Relaxed structures: I-42m Cu2CdGeSe4(001) on P3121 Te(10-10)

3 cells of Cu2CdGeSe4(001) on 4 of Te(10-10), with [010] along [0001]; the film is strained by +3.5% and +3.4% in the plane and −5.0% along its normal. The learned potential PET-MAD placed the film on the substrate, for up to three pairs of terminations. DFT then relaxed up to 6 Å on each side of the interface, with the rest of the substrate held and the rest of the film rigid, and the same atoms of each slab alone.

The interface (12 Cd, 24 Cu, 12 Ge, 48 Se and 72 Te atoms), relaxed in r2SCAN+rVV10:
168
Lattice="0 5.9503 0 -17.8663 0 0 0 0 56" pbc="T T F"
Te -15.118 5.838 6.516
Te -10.651 5.838 6.516
Te -6.184 5.838 6.516
Te -1.718 5.838 6.516
Te -16.798 1.902 7.429
Te -12.331 1.902 7.429
Te -7.864 1.902 7.429
Te -3.398 1.902 7.429
Te -15.049 3.876 8.541
Te -10.583 3.876 8.541
Te -6.116 3.876 8.541
Te -1.65 3.876 8.541
Te -17.294 5.936 10.436
Te -12.827 5.936 10.436
Te -8.361 5.936 10.436
Te -3.894 5.936 10.436
Te -14.585 1.983 11.45
Te -10.118 1.983 11.45
Te -5.651 1.983 11.45
Te -1.185 1.983 11.45
Te -17.274 3.967 12.476
Te -12.807 3.967 12.476
Te -8.341 3.967 12.476
Te -3.874 3.967 12.476
Te -15.041 0 14.292
Te -10.574 0 14.292
Te -6.107 0 14.292
Te -1.641 0 14.292
Te -16.818 1.983 15.318
Te -12.351 1.983 15.318
Te -7.885 1.983 15.318
Te -3.418 1.983 15.318
Te -15.041 3.967 16.344
Te -10.574 3.967 16.344
Te -6.107 3.967 16.344
Te -1.641 3.967 16.344
Te -17.274 0 18.16
Te -12.807 0 18.16
Te -8.341 0 18.16
Te -3.874 0 18.16
Te -14.585 1.983 19.186
Te -10.118 1.983 19.186
Te -5.651 1.983 19.186
Te -1.185 1.983 19.186
Te -17.274 3.967 20.212
Te -12.807 3.967 20.212
Te -8.341 3.967 20.212
Te -3.874 3.967 20.212
Te -15.041 0 22.028
Te -10.574 0 22.028
Te -6.107 0 22.028
Te -1.641 0 22.028
Te -16.818 1.983 23.054
Te -12.351 1.983 23.054
Te -7.885 1.983 23.054
Te -3.418 1.983 23.054
Te -15.034 3.976 24.083
Te -10.597 3.978 24.083
Te -6.138 3.971 24.084
Te -1.65 3.968 24.075
Te -17.222 0.081 25.844
Te -8.46 0.095 25.911
Te -12.8 0.158 25.864
Te -3.995 5.868 26.148
Te -5.834 1.867 27.008
Te -1.159 1.953 26.952
Te -14.553 2.072 26.993
Te -10.195 2.08 27.003
Te -17.332 4.012 27.862
Te -8.416 4.073 27.924
Te -12.858 4.184 27.936
Te -4.076 3.81 28.108
Cu -5.527 4.441 30.171
Cu -17.767 4.527 30.364
Cu -11.965 4.48 30.444
Se -10.459 0.225 30.757
Se -16.357 0.334 30.813
Se -4.378 0.391 30.823
Se -7.169 2.91 30.817
Se -13.327 2.704 30.944
Se -1.362 2.832 30.9
Cd -8.82 4.541 32.18
Ge -11.796 1.49 32.325
Ge -17.771 1.569 32.326
Ge -5.823 1.583 32.303
Cd -14.828 4.577 32.259
Cd -2.915 4.586 32.272
Se -7.216 0.186 33.692
Se -16.379 2.925 33.749
Se -10.405 2.901 33.696
Se -13.159 0.139 33.77
Se -1.253 0.182 33.755
Se -4.476 2.945 33.762
Cu -14.766 1.545 34.914
Cu -8.807 1.547 34.904
Cu -2.868 1.559 34.915
Cu -17.751 4.523 34.919
Cu -11.761 4.486 34.911
Cu -5.863 4.551 34.91
Se -13.405 3.16 36.095
Se -7.45 3.16 36.095
Se -1.494 3.16 36.095
Se -16.139 5.89 36.093
Se -10.183 5.89 36.093
Se -4.228 5.89 36.093
Cd -17.75 1.547 37.533
Cd -11.794 1.547 37.533
Cd -5.839 1.547 37.533
Ge -14.773 4.525 37.535
Ge -8.817 4.525 37.535
Ge -2.862 4.525 37.535
Se -16.141 3.16 38.975
Se -10.186 3.16 38.975
Se -4.231 3.16 38.975
Se -13.405 5.891 38.975
Se -7.45 5.891 38.975
Se -1.494 5.891 38.975
Cu -14.774 1.55 40.154
Cu -8.819 1.55 40.154
Cu -2.863 1.55 40.154
Cu -17.749 4.527 40.157
Cu -11.793 4.527 40.157
Cu -5.838 4.527 40.157
Se -16.383 0.185 41.336
Se -10.428 0.185 41.336
Se -4.472 0.185 41.336
Se -13.161 2.915 41.334
Se -7.205 2.915 41.334
Se -1.25 2.915 41.334
Ge -17.75 1.55 42.776
Ge -11.795 1.55 42.776
Ge -5.84 1.55 42.776
Cd -14.772 4.522 42.774
Cd -8.816 4.522 42.774
Cd -2.861 4.522 42.774
Se -13.164 0.185 44.217
Se -7.208 0.185 44.217
Se -1.253 0.185 44.217
Se -16.383 2.916 44.217
Se -10.427 2.916 44.217
Se -4.472 2.916 44.217
Cu -14.771 1.551 45.399
Cu -8.816 1.551 45.399
Cu -2.86 1.551 45.399
Cu -17.752 4.526 45.396
Cu -11.796 4.526 45.396
Cu -5.841 4.526 45.396
Se -13.403 3.155 46.565
Se -7.448 3.155 46.565
Se -1.492 3.155 46.565
Se -16.138 5.895 46.563
Se -10.183 5.895 46.563
Se -4.228 5.895 46.563
Ge -14.772 4.525 48.005
Ge -8.816 4.525 48.005
Ge -2.861 4.525 48.005
Cd -17.747 1.548 48.065
Cd -11.791 1.548 48.065
Cd -5.836 1.548 48.065
Cu -14.774 1.559 49.495
Cu -8.819 1.559 49.495
Cu -2.863 1.559 49.495
Se -16.208 3.287 49.477
Se -10.252 3.287 49.477
Se -4.297 3.287 49.477
Se -13.348 5.776 49.477
Se -7.393 5.776 49.477
Se -1.437 5.776 49.477

The strained slab of I-42m Cu2CdGeSe4(001) alone (12 Cd, 24 Cu, 12 Ge and 48 Se atoms), relaxed in r2SCAN+rVV10:
96
Lattice="0 5.9503 0 -17.8663 0 0 0 0 32" pbc="T T F"
Cu -17.742 4.533 6.63
Cu -11.788 4.534 6.631
Cu -5.831 4.532 6.632
Se -16.31 0.31 6.663
Se -10.355 0.311 6.665
Se -4.398 0.31 6.665
Se -13.222 2.806 6.665
Se -7.265 2.804 6.666
Se -1.31 2.805 6.664
Ge -17.744 1.556 8.142
Ge -11.79 1.557 8.143
Ge -5.833 1.555 8.143
Cd -14.769 4.531 8.099
Cd -8.813 4.53 8.099
Cd -2.856 4.529 8.099
Se -13.158 0.189 9.589
Se -7.202 0.188 9.589
Se -1.246 0.189 9.589
Se -16.378 2.923 9.59
Se -10.423 2.923 9.591
Se -4.467 2.923 9.591
Cu -14.766 1.557 10.765
Cu -8.811 1.557 10.765
Cu -2.855 1.556 10.765
Cu -17.746 4.531 10.757
Cu -11.791 4.532 10.757
Cu -5.835 4.531 10.757
Se -13.399 3.165 11.942
Se -7.444 3.165 11.942
Se -1.489 3.165 11.942
Se -16.133 5.896 11.94
Se -10.178 5.896 11.94
Se -4.222 5.896 11.94
Cd -17.744 1.553 13.38
Cd -11.789 1.553 13.38
Cd -5.833 1.553 13.38
Ge -14.767 4.53 13.382
Ge -8.812 4.53 13.382
Ge -2.856 4.53 13.382
Se -16.136 3.165 14.822
Se -10.18 3.165 14.822
Se -4.225 3.165 14.822
Se -13.399 5.897 14.822
Se -7.444 5.897 14.822
Se -1.488 5.897 14.822
Cu -14.768 1.556 16.002
Cu -8.813 1.556 16.002
Cu -2.857 1.556 16.002
Cu -17.743 4.532 16.004
Cu -11.788 4.532 16.004
Cu -5.832 4.532 16.004
Se -16.377 0.19 17.183
Se -10.422 0.19 17.183
Se -4.466 0.19 17.183
Se -13.155 2.921 17.181
Se -7.2 2.921 17.181
Se -1.244 2.921 17.181
Ge -17.745 1.555 18.624
Ge -11.789 1.555 18.624
Ge -5.834 1.555 18.624
Cd -14.766 4.528 18.621
Cd -8.811 4.528 18.621
Cd -2.855 4.528 18.621
Se -13.158 0.19 20.064
Se -7.203 0.19 20.064
Se -1.247 0.19 20.064
Se -16.377 2.921 20.064
Se -10.422 2.921 20.064
Se -4.466 2.921 20.064
Cu -14.766 1.557 21.246
Cu -8.81 1.557 21.246
Cu -2.855 1.557 21.246
Cu -17.746 4.531 21.243
Cu -11.791 4.531 21.243
Cu -5.835 4.531 21.243
Se -13.397 3.161 22.412
Se -7.442 3.161 22.412
Se -1.486 3.161 22.412
Se -16.133 5.901 22.41
Se -10.177 5.901 22.41
Se -4.222 5.901 22.41
Cd -17.741 1.553 23.912
Cd -11.785 1.553 23.912
Cd -5.83 1.553 23.912
Ge -14.766 4.53 23.852
Ge -8.81 4.53 23.852
Ge -2.855 4.53 23.852
Cu -14.769 1.564 25.342
Cu -8.813 1.564 25.342
Cu -2.858 1.564 25.342
Se -16.202 3.292 25.324
Se -10.247 3.292 25.324
Se -4.291 3.292 25.324
Se -13.342 5.782 25.325
Se -7.387 5.782 25.325
Se -1.431 5.782 25.325
